Relaxed point defects in Mg2ScSbN4 (P2/c)

Each is one defect in a periodic cell, named by the atoms that it adds and removes. Nearby atoms may have rearranged, and its site needn't be the most stable one. Unless it was free, the lattice is the bulk crystal's, which may come from another functional.

N in place of one Mg atom (Mg23N49Sb12Sc12, charge +3), loosely relaxed in r2SCAN+rVV10:
96
Lattice="9.0433 0 5.145 7.2462 -6.2742 -5.0863 7.2462 6.2742 -5.0863" pbc="T T T"
Sb 14.021 0.899 -8.806
N 12.261 -2.301 -7.587
N 14.877 -0.682 -7.616
N 12.286 0.706 -7.642
Mg 10.453 -2.267 -6.461
Mg 15.869 0.842 -6.386
Sb 13.125 -0.795 -6.337
Sb 18.575 -0.841 -6.286
Mg 10.4 0.811 -6.343
Sc 13.08 2.378 -6.302
Mg 10.411 3.878 -6.348
N 13.98 -2.321 -5.123
N 11.388 -0.727 -5.101
N 8.505 0.615 -5.071
N 8.592 4.031 -5.146
N 10.929 -3.929 -4.953
N 16.829 -0.723 -5.042
N 13.913 0.714 -5.031
N 19.393 0.707 -4.999
N 11.285 2.311 -5.005
N 16.753 2.312 -5.022
N 8.891 -5.131 -4.882
N 8.879 -2.775 -4.897
N 9.559 -3.941 -4.799
Mg 14.87 -3.887 -3.84
Sc 17.665 -2.386 -3.78
Mg 9.548 -0.847 -3.75
Mg 14.905 -0.79 -3.819
Mg 20.385 -0.788 -3.766
Sb 6.792 0.793 -3.813
Sb 12.2 0.817 -3.782
Sb 17.659 0.837 -3.822
Mg 9.533 2.394 -3.754
Mg 14.913 2.379 -3.821
Sc 6.813 3.93 -3.822
Sc 12.209 3.885 -3.777
Mg 9.545 5.49 -3.756
Sc 6.78 -2.423 -3.738
Sc 12.169 -2.316 -3.743
N 13.069 -3.973 -2.61
N 5.067 0.721 -2.551
N 15.896 0.77 -2.572
N 7.676 2.311 -2.583
N 13.096 2.303 -2.557
N 7.547 -3.945 -2.47
N 4.978 -2.294 -2.495
N 7.607 -0.721 -2.521
N 13.044 -0.721 -2.486
N 10.492 0.741 -2.528
N 18.516 2.296 -2.537
N 15.813 3.916 -2.477
N 13.071 5.521 -2.463
N 10.54 -5.648 -2.449
N 15.855 -2.3 -2.401
N 10.467 -2.226 -2.4
N 18.427 -0.745 -2.419
N 10.425 3.949 -2.45
Mg 3.218 0.717 -1.385
Sc 11.251 -3.888 -1.299
Sc 16.66 -3.913 -1.278
Mg 8.599 -2.429 -1.303
Sb 16.628 -0.672 -1.348
Mg 8.63 0.796 -1.261
Sc 5.97 2.386 -1.331
Mg 13.992 3.825 -1.27
Mg 14.007 -5.461 -1.212
Mg 13.999 -2.376 -1.207
Sb 5.881 -0.827 -1.246
Sb 11.32 -0.802 -1.202
Mg 13.987 0.831 -1.235
Sc 11.299 2.369 -1.24
Sc 16.747 2.377 -1.227
Mg 8.62 3.914 -1.23
N 6.76 -2.294 -0.02
N 12.209 -2.318 0.017
N 15.06 -0.757 0.024
N 4.153 -0.704 -0.003
N 12.23 3.962 0.02
N 15.141 5.656 0.041
N 14.963 -3.959 0.101
N 9.574 -0.687 0.053
N 12.146 0.712 0.084
N 6.612 0.767 0.053
N 9.494 2.316 0.101
N 14.97 2.3 0.101
Mg 13.093 -3.892 1.319
Sc 10.413 -2.394 1.265
Mg 7.67 -0.827 1.278
Mg 13.126 -0.835 1.318
Sb 10.405 0.829 1.306
Mg 13.129 2.39 1.312
Sb 4.948 0.726 1.38
N 11.185 -0.723 2.64
N 8.691 0.717 2.606
N 11.292 2.305 2.556
Sb 9.424 -0.932 3.746

N in place of one Mg atom (Mg23N49Sb12Sc12, charge -1), loosely relaxed in r2SCAN+rVV10:
96
Lattice="9.0433 0 5.145 7.2462 -6.2742 -5.0863 7.2462 6.2742 -5.0863" pbc="T T T"
Sb 14.074 0.809 -8.91
N 12.323 0.697 -7.655
N 12.271 -2.31 -7.595
N 14.871 -0.724 -7.6
Mg 10.527 -2.403 -6.386
Mg 15.885 0.831 -6.408
Mg 10.404 3.892 -6.35
Sb 13.153 -0.815 -6.347
Sb 18.583 -0.825 -6.323
Mg 10.405 0.78 -6.346
Sc 13.088 2.361 -6.321
N 8.465 -5.732 -5.148
N 11.464 -3.97 -5.109
N 14.041 -2.297 -5.122
N 11.431 -0.713 -5.097
N 16.849 -0.724 -5.064
N 8.504 0.661 -5.078
N 8.593 3.902 -5.136
N 8.817 -2.182 -4.999
N 13.951 0.726 -5.04
N 19.382 0.714 -5.008
N 11.32 2.3 -5.016
N 16.757 2.305 -5.023
N 8.77 -3.348 -4.487
Mg 14.927 -3.892 -3.769
Sc 6.691 -2.42 -3.76
Sc 12.146 -2.409 -3.811
Sc 17.653 -2.39 -3.751
Mg 14.919 -0.817 -3.806
Mg 20.397 -0.817 -3.776
Sb 6.808 0.796 -3.81
Sb 12.243 0.816 -3.776
Sb 17.659 0.811 -3.8
Mg 9.525 2.402 -3.785
Mg 14.939 2.387 -3.809
Sc 6.808 3.881 -3.821
Sc 12.226 3.903 -3.78
Mg 9.509 5.483 -3.801
Mg 9.577 -0.733 -3.707
N 13.093 -3.968 -2.561
N 5.096 0.703 -2.573
N 7.717 2.282 -2.591
N 13.126 2.313 -2.553
N 10.529 -5.631 -2.485
N 7.553 -3.961 -2.53
N 4.973 -2.304 -2.485
N 15.821 -2.315 -2.47
N 7.616 -0.748 -2.521
N 13.06 -0.699 -2.48
N 15.922 0.724 -2.55
N 10.521 0.765 -2.526
N 18.537 2.281 -2.543
N 15.844 3.943 -2.467
N 10.432 3.951 -2.465
N 13.056 5.541 -2.498
N 10.483 -2.199 -2.393
N 18.456 -0.751 -2.437
Sc 11.255 -3.885 -1.306
Mg 8.606 -2.413 -1.327
Sb 16.658 -0.791 -1.288
Sc 5.932 2.369 -1.259
Mg 14.016 -5.476 -1.24
Sc 16.742 -3.93 -1.153
Mg 13.997 -2.401 -1.247
Sb 5.889 -0.813 -1.244
Sb 11.349 -0.801 -1.199
Mg 3.126 0.833 -1.187
Mg 8.612 0.805 -1.227
Mg 14.02 0.818 -1.223
Sc 11.313 2.387 -1.228
Sc 16.756 2.368 -1.218
Mg 8.618 3.9 -1.239
Mg 14.027 3.878 -1.228
N 6.77 -2.312 -0.032
N 12.215 -2.318 0.019
N 4.157 -0.721 -0.006
N 9.602 -0.694 0.041
N 15.005 -0.732 0.03
N 6.712 0.698 0.046
N 12.209 3.957 0.01
N 14.988 5.521 0.035
N 14.926 -3.968 0.092
N 12.139 0.731 0.094
N 9.524 2.312 0.098
N 14.954 2.288 0.098
Mg 13.092 -3.925 1.299
Sc 10.413 -2.383 1.29
Mg 7.685 -0.808 1.297
Sb 4.93 0.842 1.287
Sb 10.399 0.816 1.347
Mg 13.135 2.371 1.338
Mg 13.099 -0.809 1.353
N 11.218 -0.735 2.611
N 8.674 0.729 2.575
N 11.303 2.321 2.592
Sb 9.466 -0.869 3.85

N in place of one Mg atom (Mg23N49Sb12Sc12, charge -3), loosely relaxed in r2SCAN+rVV10:
96
Lattice="9.0433 0 5.145 7.2462 -6.2742 -5.0863 7.2462 6.2742 -5.0863" pbc="T T T"
Sb 13.97 0.699 -9.012
N 12.246 -2.328 -7.592
N 14.871 -0.829 -7.598
N 12.257 0.662 -7.649
Sb 13.142 -0.819 -6.36
Mg 10.414 0.778 -6.369
Mg 15.881 0.831 -6.436
Mg 10.422 3.901 -6.366
Mg 10.422 -2.444 -6.295
Sb 18.597 -0.825 -6.326
Sc 13.044 2.376 -6.332
N 8.576 -2.207 -5.255
N 8.482 -5.664 -5.166
N 8.6 3.943 -5.155
N 11.441 -3.971 -5.095
N 14.039 -2.304 -5.121
N 11.413 -0.736 -5.101
N 16.843 -0.717 -5.092
N 8.54 0.742 -5.08
N 13.933 0.715 -5.025
N 19.392 0.728 -5.044
N 11.312 2.296 -5.011
N 16.771 2.312 -5.006
Mg 14.938 -3.883 -3.777
Sc 12.194 -2.395 -3.812
Sc 17.635 -2.378 -3.763
Mg 9.531 -0.896 -3.808
Mg 14.935 -0.81 -3.797
Sb 6.819 0.79 -3.833
Sb 12.234 0.806 -3.784
Sb 17.681 0.818 -3.811
Mg 9.524 2.363 -3.813
Mg 14.949 2.389 -3.827
Sc 6.819 3.861 -3.816
Sc 12.232 3.909 -3.788
Mg 9.498 5.492 -3.813
Sc 7.003 -2.477 -3.717
Mg 20.331 -0.836 -3.743
N 8.509 -3.518 -2.731
N 13.091 -3.979 -2.582
N 5.091 0.724 -2.583
N 15.95 0.736 -2.554
N 7.713 2.293 -2.604
N 13.136 2.329 -2.564
N 18.567 2.312 -2.554
N 10.547 -5.68 -2.499
N 7.344 -4.265 -2.531
N 4.993 -2.285 -2.476
N 15.843 -2.316 -2.494
N 7.632 -0.667 -2.51
N 13.12 -0.672 -2.486
N 18.46 -0.705 -2.519
N 10.535 0.767 -2.536
N 10.447 3.941 -2.481
N 15.872 3.957 -2.483
N 13.076 5.533 -2.514
N 10.597 -2.113 -2.413
Sc 11.153 -3.872 -1.397
Mg 14 -5.449 -1.277
Sb 5.895 -0.808 -1.275
Sb 16.727 -0.807 -1.254
Mg 8.634 0.827 -1.268
Sc 5.911 2.37 -1.268
Mg 8.606 3.903 -1.267
Mg 14.054 -2.41 -1.215
Mg 8.707 -2.22 -1.207
Sb 11.422 -0.766 -1.208
Mg 3.145 0.83 -1.22
Mg 14.076 0.827 -1.249
Sc 11.319 2.391 -1.249
Sc 16.778 2.368 -1.231
Mg 14.048 3.877 -1.238
Sc 16.794 -3.89 -1.148
N 14.964 -3.983 0.049
N 6.795 -2.301 -0.049
N 12.242 -2.309 0.002
N 4.163 -0.721 -0.022
N 9.63 -0.688 0.019
N 15.036 -0.704 0.025
N 6.713 0.704 0.036
N 12.215 3.957 -0.005
N 14.977 5.487 -0.025
N 12.165 0.743 0.084
N 9.527 2.311 0.069
N 14.963 2.3 0.08
Mg 13.152 -3.88 1.271
Sc 10.47 -2.386 1.281
Mg 7.686 -0.799 1.301
Mg 13.188 -0.829 1.326
Sb 4.937 0.831 1.268
Sb 10.413 0.82 1.319
Mg 13.139 2.375 1.331
N 8.683 0.722 2.531
N 11.311 2.302 2.537
N 11.24 -0.728 2.59
Sb 9.505 -0.842 3.814

N in place of one Mg atom (Mg23N49Sb12Sc12, charge -5), loosely relaxed in r2SCAN+rVV10:
96
Lattice="9.0433 0 5.145 7.2462 -6.2742 -5.0863 7.2462 6.2742 -5.0863" pbc="T T T"
Sb 14.175 0.869 -9.008
N 12.24 -2.322 -7.594
N 14.954 -0.927 -7.484
N 12.104 0.689 -7.498
Sb 13.133 -0.782 -6.384
Mg 15.879 0.799 -6.414
Sc 13.098 2.355 -6.35
Mg 10.42 3.884 -6.362
Mg 10.427 -2.414 -6.318
Sb 18.596 -0.827 -6.322
Mg 10.391 0.783 -6.321
N 8.585 -2.151 -5.318
N 8.609 3.924 -5.15
N 11.439 -3.973 -5.108
N 14.01 -2.313 -5.1
N 11.398 -0.76 -5.057
N 16.858 -0.713 -5.071
N 8.526 0.75 -5.077
N 13.933 0.711 -4.995
N 19.412 0.73 -5.028
N 11.293 2.302 -4.965
N 16.781 2.297 -5.036
Mg 14.94 -3.886 -3.761
Sc 6.925 -2.456 -3.772
Sc 12.171 -2.413 -3.82
Sc 17.645 -2.378 -3.75
Mg 9.507 -0.947 -3.812
Mg 14.92 -0.818 -3.806
Sb 6.813 0.793 -3.83
Sb 12.216 0.797 -3.786
Sb 17.686 0.818 -3.804
Mg 9.509 2.371 -3.799
Mg 14.943 2.385 -3.827
Sc 6.823 3.933 -3.811
Sc 12.235 3.892 -3.8
Mg 9.499 5.495 -3.82
Mg 20.394 -0.78 -3.742
N 8.463 -3.693 -3.282
N 13.097 -3.986 -2.581
N 5.089 0.711 -2.581
N 15.935 0.746 -2.56
N 7.704 2.261 -2.6
N 10.544 -5.66 -2.483
N 4.952 -2.287 -2.465
N 15.838 -2.298 -2.52
N 7.635 -0.715 -2.501
N 13.089 -0.691 -2.476
N 18.446 -0.698 -2.528
N 10.519 0.741 -2.526
N 13.129 2.311 -2.548
N 18.538 2.317 -2.549
N 10.449 3.939 -2.461
N 15.869 3.939 -2.504
N 13.06 5.548 -2.498
N 10.534 -2.19 -2.383
N 7.552 -3.825 -2.205
Sc 11.264 -3.887 -1.322
Sb 5.895 -0.835 -1.263
Sb 16.714 -0.79 -1.281
Mg 3.178 0.813 -1.273
Mg 8.62 0.799 -1.264
Sc 5.919 2.384 -1.269
Mg 14.044 -5.455 -1.245
Mg 14.056 -2.388 -1.236
Mg 8.642 -2.331 -1.249
Sb 11.38 -0.793 -1.211
Mg 14.05 0.827 -1.237
Sc 11.318 2.391 -1.247
Sc 16.766 2.375 -1.216
Mg 8.611 3.873 -1.228
Mg 14.05 3.883 -1.234
Sc 16.834 -3.882 -1.099
N 1.346 0.563 -0.246
N 14.996 5.443 -0.06
N 14.925 -3.89 -0.015
N 12.241 -2.321 -0.003
N 4.159 -0.726 -0.018
N 9.605 -0.702 0.01
N 15.025 -0.687 0.014
N 6.705 0.709 0.031
N 12.218 3.961 -0.004
N 6.764 -2.252 0.052
N 12.152 0.734 0.072
N 9.522 2.306 0.068
N 14.96 2.295 0.094
Mg 13.184 -3.915 1.317
Sc 10.455 -2.388 1.281
Mg 7.671 -0.792 1.304
Mg 13.163 -0.843 1.326
Sb 4.928 0.829 1.267
Sb 10.409 0.812 1.319
Mg 13.148 2.394 1.323
N 11.252 -0.764 2.524
N 8.675 0.728 2.511
N 11.331 2.305 2.509
Sb 9.49 -0.856 3.802

N in place of one Mg atom (Mg23N49Sb12Sc12, charge +2, atomic moments summing to 0.7 μB), loosely relaxed in r2SCAN+rVV10:
96
Lattice="9.0433 0 5.145 7.2462 -6.2742 -5.0863 7.2462 6.2742 -5.0863" pbc="T T T"
Sb 14.074 0.899 -8.821
N 12.254 -2.301 -7.593
N 14.875 -0.7 -7.6
N 12.305 0.71 -7.648
Mg 10.435 -2.306 -6.444
Mg 15.866 0.84 -6.377
Sb 13.123 -0.799 -6.343
Sb 18.578 -0.833 -6.292
Mg 10.405 0.807 -6.343
Sc 13.084 2.381 -6.308
Mg 10.413 3.882 -6.347
N 13.971 -2.328 -5.122
N 11.39 -0.728 -5.102
N 8.512 0.617 -5.068
N 8.594 4.029 -5.143
N 10.936 -3.961 -4.977
N 16.829 -0.723 -5.044
N 13.913 0.71 -5.025
N 19.395 0.712 -4.996
N 11.287 2.309 -5.003
N 16.752 2.311 -5.013
N 8.821 -5.185 -4.906
N 8.846 -2.738 -4.912
N 9.531 -3.955 -4.703
Mg 14.875 -3.888 -3.825
Sc 17.659 -2.384 -3.787
Sc 12.155 -2.339 -3.752
Mg 9.541 -0.875 -3.758
Mg 14.904 -0.798 -3.81
Mg 20.386 -0.784 -3.76
Sb 6.792 0.788 -3.815
Sb 12.2 0.814 -3.782
Sb 17.659 0.834 -3.812
Mg 9.532 2.394 -3.758
Mg 14.913 2.383 -3.818
Sc 6.811 3.931 -3.824
Sc 12.209 3.893 -3.779
Mg 9.537 5.504 -3.762
Sc 6.816 -2.429 -3.746
N 13.072 -3.966 -2.594
N 5.063 0.721 -2.565
N 15.905 0.761 -2.56
N 7.673 2.309 -2.586
N 13.101 2.306 -2.557
N 7.552 -3.945 -2.452
N 4.981 -2.294 -2.489
N 7.607 -0.716 -2.512
N 13.044 -0.722 -2.489
N 10.491 0.739 -2.53
N 18.521 2.297 -2.533
N 15.824 3.93 -2.47
N 10.425 3.954 -2.454
N 13.064 5.535 -2.471
N 10.529 -5.645 -2.436
N 15.849 -2.3 -2.42
N 10.47 -2.229 -2.391
N 18.438 -0.739 -2.435
Mg 3.197 0.741 -1.373
Sc 11.251 -3.891 -1.292
Sc 16.699 -3.906 -1.261
Mg 8.599 -2.427 -1.298
Sb 5.877 -0.822 -1.25
Sb 16.647 -0.698 -1.338
Mg 8.629 0.798 -1.267
Sc 5.949 2.385 -1.333
Mg 14.003 3.838 -1.268
Mg 14.015 -5.453 -1.213
Mg 14.006 -2.384 -1.207
Sb 11.326 -0.804 -1.208
Mg 13.998 0.826 -1.239
Sc 11.301 2.373 -1.248
Sc 16.748 2.382 -1.225
Mg 8.615 3.915 -1.236
N 6.76 -2.287 -0.014
N 12.211 -2.316 0.02
N 15.063 -0.759 0.024
N 4.146 -0.709 -0.008
N 9.577 -0.687 0.046
N 12.232 3.966 0.012
N 15.142 5.654 0.041
N 14.968 -3.955 0.103
N 12.144 0.713 0.076
N 6.6 0.771 0.052
N 9.495 2.32 0.086
N 14.97 2.299 0.098
Mg 13.109 -3.891 1.321
Sc 10.415 -2.392 1.272
Mg 7.665 -0.814 1.285
Mg 13.125 -0.837 1.324
Sb 10.399 0.832 1.299
Mg 13.128 2.39 1.307
Sb 4.914 0.76 1.365
N 11.289 2.307 2.537
N 11.193 -0.723 2.621
N 8.685 0.724 2.583
Sb 9.441 -0.901 3.756

N in place of one Mg atom (Mg23N49Sb12Sc12, charge -2, atomic moments summing to 0.7 μB), loosely relaxed in r2SCAN+rVV10:
96
Lattice="9.0433 0 5.145 7.2462 -6.2742 -5.0863 7.2462 6.2742 -5.0863" pbc="T T T"
Sb 13.971 0.701 -9.004
N 12.286 0.674 -7.655
N 12.243 -2.328 -7.593
N 14.852 -0.793 -7.61
Sb 13.132 -0.831 -6.359
Mg 10.411 0.778 -6.365
Mg 10.425 3.905 -6.365
Mg 10.417 -2.443 -6.3
Sb 18.59 -0.822 -6.333
Mg 15.865 0.742 -6.325
Sc 13.052 2.361 -6.323
N 8.561 -2.201 -5.266
N 8.597 3.946 -5.154
N 8.469 -5.653 -5.144
N 11.436 -3.971 -5.095
N 14.04 -2.308 -5.129
N 11.411 -0.736 -5.102
N 16.847 -0.727 -5.085
N 8.538 0.744 -5.082
N 13.936 0.703 -5.027
N 19.395 0.729 -5.041
N 11.333 2.295 -5.025
N 16.77 2.311 -5.02
Mg 14.939 -3.887 -3.782
Sc 6.899 -2.414 -3.817
Sc 12.187 -2.402 -3.811
Sc 17.641 -2.38 -3.769
Mg 9.527 -0.901 -3.808
Mg 14.928 -0.824 -3.787
Mg 20.337 -0.836 -3.752
Sb 6.827 0.799 -3.831
Sb 12.239 0.799 -3.78
Sb 17.683 0.822 -3.804
Mg 9.527 2.368 -3.816
Mg 14.95 2.394 -3.82
Sc 6.812 3.859 -3.821
Sc 12.23 3.907 -3.792
Mg 9.495 5.497 -3.806
N 8.421 -3.399 -2.79
N 13.102 -3.978 -2.578
N 5.1 0.712 -2.585
N 15.948 0.736 -2.557
N 7.715 2.299 -2.602
N 13.134 2.325 -2.57
N 18.566 2.313 -2.553
N 10.528 -5.641 -2.496
N 7.475 -4.291 -2.484
N 5.011 -2.307 -2.49
N 15.845 -2.318 -2.498
N 7.634 -0.689 -2.516
N 13.119 -0.679 -2.486
N 18.47 -0.7 -2.525
N 10.534 0.758 -2.542
N 10.443 3.949 -2.487
N 15.868 3.962 -2.481
N 13.063 5.539 -2.517
N 10.595 -2.143 -2.403
Mg 14.008 -5.456 -1.278
Sc 11.224 -3.876 -1.347
Sb 5.903 -0.815 -1.272
Sb 16.736 -0.798 -1.274
Mg 8.635 0.822 -1.27
Sc 5.911 2.363 -1.268
Sc 11.322 2.389 -1.252
Mg 8.609 3.883 -1.266
Sc 16.799 -3.892 -1.163
Mg 14.047 -2.404 -1.243
Mg 8.725 -2.217 -1.179
Sb 11.421 -0.769 -1.214
Mg 3.146 0.828 -1.219
Mg 14.071 0.828 -1.247
Sc 16.775 2.371 -1.23
Mg 14.042 3.876 -1.24
N 6.802 -2.315 -0.059
N 12.247 -2.308 0.009
N 4.163 -0.724 -0.026
N 9.634 -0.688 0.021
N 15.039 -0.713 0.023
N 6.712 0.699 0.034
N 12.214 3.96 -0.013
N 14.977 5.498 -0.019
N 14.966 -3.979 0.064
N 12.162 0.742 0.084
N 9.53 2.307 0.067
N 14.962 2.299 0.083
Mg 13.138 -3.882 1.277
Sc 10.466 -2.382 1.292
Mg 7.685 -0.796 1.304
Mg 13.173 -0.819 1.327
Sb 4.934 0.833 1.269
Sb 10.414 0.819 1.322
Mg 13.138 2.373 1.331
N 8.683 0.723 2.536
N 11.312 2.3 2.54
N 11.241 -0.728 2.599
Sb 9.503 -0.837 3.82

N in place of one Sc atom (Mg24N49Sb12Sc11, charge +2), loosely relaxed in r2SCAN+rVV10:
96
Lattice="9.0433 0 5.145 7.2462 -6.2742 -5.0863 7.2462 6.2742 -5.0863" pbc="T T T"
Sb 14.132 0.811 -8.769
N 12.335 0.729 -7.652
N 12.251 -2.309 -7.571
N 14.862 -0.768 -7.563
Mg 10.473 -2.391 -6.37
Sc 13.229 2.353 -6.401
Sb 13.14 -0.827 -6.317
Sb 18.57 -0.828 -6.326
Mg 10.442 0.809 -6.346
Mg 15.882 0.775 -6.283
Mg 10.291 3.88 -6.256
N 8.742 -2.324 -5.216
N 14.021 -2.305 -5.081
N 11.429 -0.707 -5.088
N 16.857 -0.725 -5.058
N 11.319 2.329 -5.071
N 8.54 3.974 -5.099
N 8.499 -5.526 -5.038
N 11.347 -3.978 -5.001
N 8.45 0.646 -5.033
N 13.943 0.729 -5.028
N 19.401 0.729 -5.015
N 16.763 2.281 -4.955
Mg 14.952 -3.887 -3.759
Mg 9.451 -3.825 -3.796
Sc 12.197 -2.374 -3.782
Sc 17.672 -2.381 -3.778
Mg 9.429 -0.868 -3.775
Mg 14.942 -0.813 -3.756
Mg 20.39 -0.805 -3.764
Sb 12.211 0.822 -3.807
Mg 9.515 2.398 -3.76
Mg 14.932 2.386 -3.805
Sc 6.783 3.888 -3.796
Sc 12.208 3.89 -3.841
Mg 9.494 5.459 -3.762
Sb 6.848 0.813 -3.7
Sb 17.649 0.8 -3.742
N 5.234 -2.367 -2.922
N 10.507 0.729 -2.553
N 7.689 2.345 -2.555
N 13.112 2.321 -2.592
N 10.526 -5.583 -2.54
N 7.759 -4.084 -2.476
N 13.127 -3.971 -2.524
N 10.412 -2.303 -2.459
N 13.044 -0.721 -2.45
N 18.494 -0.702 -2.481
N 5.087 0.697 -2.538
N 18.54 2.309 -2.488
N 10.431 3.966 -2.477
N 13.036 5.532 -2.514
N 15.872 -2.314 -2.446
N 7.667 -0.606 -2.412
N 15.91 0.658 -2.437
N 15.831 3.967 -2.421
Mg 8.54 -2.386 -1.379
Mg 13.972 -2.372 -1.355
Mg 13.985 -5.55 -1.312
Mg 3.188 0.806 -1.251
Mg 13.978 0.879 -1.298
Mg 13.992 3.883 -1.287
Sc 11.297 -3.893 -1.219
Sc 16.819 -3.828 -1.163
Sb 16.839 -0.906 -1.197
Sb 11.296 -0.815 -1.227
Sb 5.99 -0.739 -1.237
Mg 8.641 0.849 -1.209
Sc 16.705 2.35 -1.202
Sc 5.894 2.406 -1.223
Sc 11.312 2.386 -1.245
Mg 8.601 3.894 -1.233
N 6.77 -2.306 -0.092
N 4.182 -0.771 -0.099
N 12.169 -2.309 0.011
N 12.233 3.965 -0.014
N 9.594 -0.691 0.055
N 6.705 0.739 0.089
N 12.141 0.721 0.06
N 14.937 2.198 0.131
N 9.53 2.321 0.093
N 15.023 5.691 0.062
N 14.952 -3.512 0.299
N 14.987 -1.17 0.324
N 14.855 -2.352 0.993
Mg 13.026 -4.009 1.343
Sc 10.387 -2.381 1.325
Mg 7.708 -0.809 1.305
Sb 4.974 0.822 1.306
Sb 10.4 0.832 1.334
Mg 13.127 2.376 1.322
Mg 13.011 -0.731 1.358
N 8.679 0.738 2.615
N 11.309 2.29 2.553
N 11.233 -0.735 2.653
Sb 9.478 -0.79 3.887

N in place of one Sc atom (Mg24N49Sb12Sc11, charge -2, atomic moments summing to 1.4 μB), loosely relaxed in r2SCAN+rVV10:
96
Lattice="9.0433 0 5.145 7.2462 -6.2742 -5.0863 7.2462 6.2742 -5.0863" pbc="T T T"
Sb 14.053 0.904 -8.916
N 12.318 0.706 -7.656
N 12.242 -2.304 -7.577
N 14.86 -0.745 -7.594
Mg 10.437 -2.379 -6.366
Sb 13.152 -0.802 -6.362
Mg 10.427 0.809 -6.362
Sc 13.221 2.373 -6.41
Sb 18.571 -0.831 -6.324
Mg 15.871 0.776 -6.329
Mg 10.325 3.884 -6.272
N 8.708 -2.308 -5.207
N 8.544 -5.569 -5.066
N 14.028 -2.292 -5.1
N 11.44 -0.7 -5.109
N 16.843 -0.739 -5.074
N 8.592 3.964 -5.117
N 11.343 -3.955 -5.018
N 8.534 0.72 -5.047
N 13.948 0.74 -5.043
N 19.358 0.686 -5.029
N 11.339 2.323 -5.036
N 16.787 2.294 -4.994
Mg 9.421 -3.801 -3.827
Sc 12.234 -2.368 -3.786
Mg 9.424 -0.854 -3.795
Mg 20.393 -0.831 -3.774
Sb 6.803 0.76 -3.806
Sb 12.217 0.828 -3.809
Mg 9.502 2.371 -3.791
Mg 14.962 2.39 -3.801
Sc 6.807 3.894 -3.815
Sc 12.236 3.899 -3.817
Mg 9.493 5.484 -3.775
Mg 14.949 -3.881 -3.746
Sc 17.653 -2.389 -3.739
Mg 14.936 -0.813 -3.747
Sb 17.645 0.794 -3.748
N 5.402 -2.736 -3.158
N 13.097 -3.971 -2.559
N 7.69 2.326 -2.567
N 13.125 2.32 -2.574
N 10.512 -5.573 -2.517
N 7.754 -4.085 -2.502
N 10.42 -2.297 -2.478
N 13.029 -0.698 -2.508
N 18.461 -0.715 -2.476
N 5.081 0.746 -2.546
N 10.507 0.731 -2.548
N 15.938 0.723 -2.525
N 18.579 2.303 -2.542
N 10.436 3.965 -2.476
N 15.872 3.958 -2.464
N 13.049 5.538 -2.493
N 15.846 -2.311 -2.441
N 7.635 -0.618 -2.423
N 4.806 -2.065 -2.247
Mg 8.534 -2.38 -1.394
Mg 14.058 -5.536 -1.301
Sc 11.294 -3.892 -1.255
Mg 3.175 0.815 -1.263
Mg 14.052 0.826 -1.257
Mg 8.646 0.853 -1.251
Sc 5.9 2.418 -1.262
Sb 11.324 -0.812 -1.249
Sb 5.996 -0.678 -1.177
Sc 11.33 2.384 -1.238
Sc 16.733 2.354 -1.214
Mg 8.606 3.894 -1.242
Mg 14.053 3.882 -1.225
Sc 16.721 -3.859 -1.136
Mg 14.127 -2.421 -1.06
Sb 16.741 -0.871 -1.137
N 14.925 -4.17 -0.08
N 6.799 -2.285 -0.051
N 12.225 -2.31 -0.008
N 4.202 -0.675 0.022
N 9.627 -0.707 0.013
N 14.994 -0.622 -0.018
N 12.214 3.959 -0.006
N 15.036 5.503 0.021
N 12.14 0.724 0.054
N 6.727 0.778 0.107
N 9.531 2.318 0.082
N 14.961 2.319 0.099
Mg 13.123 -4.086 1.148
Mg 13.178 -0.76 1.248
Sc 10.441 -2.391 1.315
Mg 7.741 -0.818 1.301
Sb 4.957 0.839 1.318
Sb 10.425 0.817 1.327
Mg 13.143 2.384 1.323
N 8.71 0.702 2.532
N 11.318 2.29 2.527
N 11.229 -0.73 2.631
Sb 9.496 -0.809 3.869
